Relaxed structures: Cmcm InI(010) on P63/mmc WSe2(0001)

5 cells of InI(010) on 12 of WSe2(0001), with [101] along [11-20]; the film is strained by +1.9% and −2.9% in the plane and +0.6% along its normal. The learned potential PET-MAD placed the film on the substrate, for up to three pairs of terminations. DFT then relaxed up to 6 Å on each side of the interface, with the rest of the substrate held and the rest of the film rigid, and the same atoms of each slab alone.

The interface (40 I, 40 In, 96 Se and 48 W atoms), relaxed in r2SCAN+rVV10:
224
Lattice="6.5986 0 0 -3.2993 17.1438 0 0 0 64" pbc="T T F"
Se 1.656 0.946 7.415
Se 4.955 0.946 7.415
Se 0.006 3.803 7.415
Se 3.306 3.803 7.415
Se 1.656 6.66 7.415
Se 4.955 6.66 7.415
Se 0.006 9.517 7.415
Se 3.306 9.517 7.415
Se -1.643 12.375 7.415
Se 1.656 12.375 7.415
Se 0.006 15.232 7.415
Se 3.306 15.232 7.415
W 0.004 1.898 9.078
W 3.303 1.898 9.078
W 1.653 4.755 9.078
W 4.953 4.755 9.078
W 0.004 7.613 9.078
W 3.303 7.613 9.078
W -1.646 10.47 9.078
W 1.653 10.47 9.078
W 0.004 13.327 9.078
W 3.303 13.327 9.078
W -1.646 16.185 9.078
W 1.653 16.185 9.078
Se 1.653 0.945 10.739
Se 4.953 0.945 10.739
Se 0.004 3.802 10.739
Se 3.303 3.802 10.739
Se 1.653 6.66 10.739
Se 4.953 6.66 10.739
Se 0.004 9.517 10.739
Se 3.303 9.517 10.739
Se -1.646 12.374 10.739
Se 1.654 12.374 10.739
Se 0.004 15.232 10.739
Se 3.303 15.232 10.739
Se 0 1.905 14.055
Se 3.299 1.905 14.055
Se 1.65 4.762 14.055
Se 4.949 4.762 14.055
Se 0 7.619 14.055
Se 3.299 7.619 14.055
Se -1.65 10.477 14.055
Se 1.65 10.477 14.055
Se 0 13.334 14.055
Se 3.299 13.334 14.055
Se -1.65 16.191 14.055
Se 1.65 16.191 14.055
W 1.65 0.952 15.721
W 4.949 0.952 15.721
W 0 3.81 15.721
W 3.299 3.81 15.721
W 1.65 6.667 15.721
W 4.949 6.667 15.721
W 0 9.524 15.721
W 3.299 9.524 15.721
W -1.65 12.382 15.721
W 1.65 12.382 15.721
W 0 15.239 15.721
W 3.299 15.239 15.721
Se 0 1.905 17.387
Se 3.299 1.905 17.387
Se 1.65 4.762 17.387
Se 4.949 4.762 17.387
Se 0 7.619 17.387
Se 3.299 7.619 17.387
Se -1.65 10.477 17.387
Se 1.65 10.477 17.387
Se 0 13.334 17.387
Se 3.299 13.334 17.387
Se -1.65 16.191 17.387
Se 1.65 16.191 17.387
Se 1.65 0.952 20.596
Se 4.949 0.952 20.596
Se 0 3.81 20.596
Se 3.299 3.81 20.596
Se 1.65 6.667 20.596
Se 4.949 6.667 20.596
Se 0 9.524 20.596
Se 3.299 9.524 20.596
Se -1.65 12.382 20.596
Se 1.65 12.382 20.596
Se 0 15.239 20.596
Se 3.299 15.239 20.596
W 0 1.905 22.263
W 3.299 1.905 22.263
W 1.65 4.762 22.263
W 4.949 4.762 22.263
W 0 7.619 22.263
W 3.299 7.619 22.263
W -1.65 10.477 22.263
W 1.65 10.477 22.263
W 0 13.334 22.263
W 3.299 13.334 22.263
W -1.65 16.191 22.263
W 1.65 16.191 22.263
Se 1.65 0.952 23.929
Se 4.949 0.952 23.929
Se 0 3.81 23.929
Se 3.299 3.81 23.929
Se 1.65 6.667 23.929
Se 4.949 6.667 23.929
Se 0 9.524 23.929
Se 3.299 9.524 23.929
Se -1.65 12.382 23.929
Se 1.65 12.382 23.929
Se 0 15.239 23.929
Se 3.299 15.239 23.929
Se -0.009 1.904 27.178
Se 3.285 1.906 27.179
Se 1.648 4.78 27.183
Se 4.943 4.778 27.183
Se -0.01 7.641 27.221
Se 3.286 7.642 27.22
Se -0.011 13.328 27.249
Se 3.289 13.327 27.248
Se -1.653 16.18 27.212
Se 1.643 16.179 27.212
Se -1.656 10.487 27.253
Se 1.644 10.486 27.252
W 4.934 0.962 28.847
W -0.001 3.815 28.838
W 3.294 3.813 28.844
W 1.639 0.96 28.854
W 1.639 6.668 28.875
W 4.935 6.668 28.87
W -0.004 9.526 28.913
W 3.293 9.526 28.914
W -1.661 12.388 28.924
W 1.637 12.388 28.921
W -0.006 15.247 28.894
W 3.297 15.249 28.889
Se -0.018 1.918 30.505
Se 3.285 1.917 30.518
Se 4.951 4.748 30.509
Se 1.648 4.75 30.522
Se 1.65 16.224 30.539
Se -0.016 7.597 30.55
Se 3.286 7.601 30.557
Se -1.653 10.473 30.587
Se 1.646 10.476 30.587
Se -0.012 13.356 30.587
Se 3.285 13.359 30.58
Se -1.653 16.221 30.552
In 1.005 1.69 33.791
In 3.986 5.179 33.8
In 0.928 8.608 33.76
In 4.178 12.002 33.75
In 0.708 15.382 33.769
I 4.34 1.704 34.291
I 0.655 5.159 34.292
I 4.239 8.599 34.291
I 0.89 11.995 34.3
I -2.622 15.411 34.302
I 0.93 1.721 36.97
I 4.054 5.145 36.976
I 0.89 8.58 36.956
I 4.162 12.004 36.955
I 0.764 15.422 36.963
In 4.196 1.709 37.533
In 0.78 5.155 37.538
In 4.172 8.585 37.546
In -2.506 15.423 37.548
In 0.852 12.001 37.558
In 2.49 0.003 40.069
In 5.789 3.432 40.069
In 2.49 6.861 40.069
In -0.81 10.289 40.069
In 2.49 13.718 40.069
I 5.789 0.004 40.678
I 2.489 3.433 40.678
I -0.81 6.862 40.678
I 2.489 10.291 40.678
I -0.81 13.719 40.678
I 2.488 0.007 43.292
I 5.787 3.435 43.292
I 2.488 6.864 43.292
I -0.812 10.293 43.292
I 2.488 13.722 43.292
In 5.786 0.007 43.908
In 2.487 3.436 43.908
In -0.812 6.865 43.908
In 2.487 10.293 43.908
In -0.812 13.722 43.908
In 0.84 1.717 46.422
In 4.139 5.146 46.422
In 0.84 8.575 46.422
In 4.139 12.004 46.422
In 0.84 15.432 46.422
I 4.139 1.719 47.031
I 0.84 5.147 47.031
I 4.139 8.576 47.031
I 0.84 12.005 47.031
I -2.46 15.434 47.031
I 0.838 1.721 49.645
I 4.137 5.15 49.645
I 0.838 8.579 49.645
I 4.137 12.007 49.645
I 0.838 15.436 49.645
In 4.137 1.722 50.261
In 0.838 5.15 50.261
In 4.137 8.579 50.261
In 0.838 12.008 50.261
In -2.462 15.437 50.261
In 2.477 0.003 52.758
In 5.776 3.431 52.758
In 2.477 6.86 52.758
In -0.822 10.289 52.758
In 2.477 13.717 52.758
I 5.782 0.012 53.368
I 2.483 3.441 53.368
I -0.816 6.87 53.368
I 2.483 10.299 53.368
I -0.816 13.727 53.368
I 2.484 0.02 55.981
I 5.784 3.448 55.981
I 2.484 6.877 55.981
I -0.815 10.306 55.981
I 2.484 13.735 55.981
In 5.784 0.016 56.591
In 2.485 3.445 56.591
In -0.815 6.874 56.591
In 2.485 10.303 56.591
In -0.815 13.731 56.591

The strained slab of Cmcm InI(010) alone (40 I and 40 In atoms), relaxed in r2SCAN+rVV10:
80
Lattice="6.5986 0 0 -3.2993 17.1438 0 0 0 36" pbc="T T F"
In 0.842 1.715 6.574
In 4.141 5.143 6.574
In 0.842 8.572 6.574
In 4.141 12.001 6.574
In 0.842 15.43 6.574
I 4.141 1.72 7.183
I 0.841 5.149 7.183
I 4.141 8.578 7.183
I 0.841 12.006 7.183
I -2.458 15.435 7.183
I 0.843 1.72 9.793
I 4.142 5.149 9.793
I 0.843 8.578 9.793
I 4.142 12.007 9.793
I 0.843 15.435 9.793
In 4.142 1.718 10.403
In 0.842 5.146 10.403
In 4.142 8.575 10.403
In 0.842 12.004 10.403
In -2.457 15.433 10.403
In 2.498 0.002 12.903
In 5.798 3.431 12.903
In 2.498 6.86 12.903
In -0.801 10.289 12.903
In 2.498 13.717 12.903
I 5.797 0.004 13.512
I 2.498 3.432 13.512
I -0.801 6.861 13.512
I 2.498 10.29 13.512
I -0.801 13.719 13.512
I 2.496 0.006 16.127
I 5.795 3.434 16.127
I 2.496 6.863 16.127
I -0.803 10.292 16.127
I 2.496 13.721 16.127
In 5.795 0.006 16.742
In 2.496 3.435 16.742
In -0.804 6.864 16.742
In 2.496 10.293 16.742
In -0.804 13.721 16.742
In 0.849 1.717 19.257
In 4.148 5.145 19.257
In 0.849 8.574 19.257
In 4.148 12.003 19.257
In 0.848 15.432 19.257
I 4.148 1.718 19.866
I 0.848 5.147 19.866
I 4.148 8.575 19.866
I 0.848 12.004 19.866
I -2.451 15.433 19.866
I 0.847 1.72 22.48
I 4.146 5.149 22.48
I 0.846 8.578 22.48
I 4.146 12.006 22.48
I 0.847 15.435 22.48
In 4.145 1.721 23.096
In 0.846 5.149 23.096
In 4.145 8.578 23.096
In 0.846 12.007 23.096
In -2.453 15.436 23.096
In 2.485 0.002 25.592
In 5.785 3.43 25.592
In 2.485 6.859 25.592
In -0.814 10.288 25.592
In 2.485 13.717 25.592
I 5.791 0.012 26.203
I 2.492 3.44 26.203
I -0.808 6.869 26.203
I 2.492 10.298 26.203
I -0.807 13.727 26.203
I 2.493 0.019 28.815
I 5.792 3.448 28.815
I 2.493 6.876 28.815
I -0.806 10.305 28.815
I 2.493 13.734 28.815
In 5.793 0.015 29.426
In 2.493 3.444 29.426
In -0.806 6.873 29.426
In 2.493 10.302 29.426
In -0.806 13.73 29.426
